Relaxed crystal structures

Mn2B (I4/mcm), relaxed in r2SCAN:
{"group": "I4/mcm", "cell": {"a": 5.097, "c": 4.229}, "sites": [["Mn", "8h", 0.1625, 0.6625, 0], ["B", "4a", 0, 0, 0.25]]}
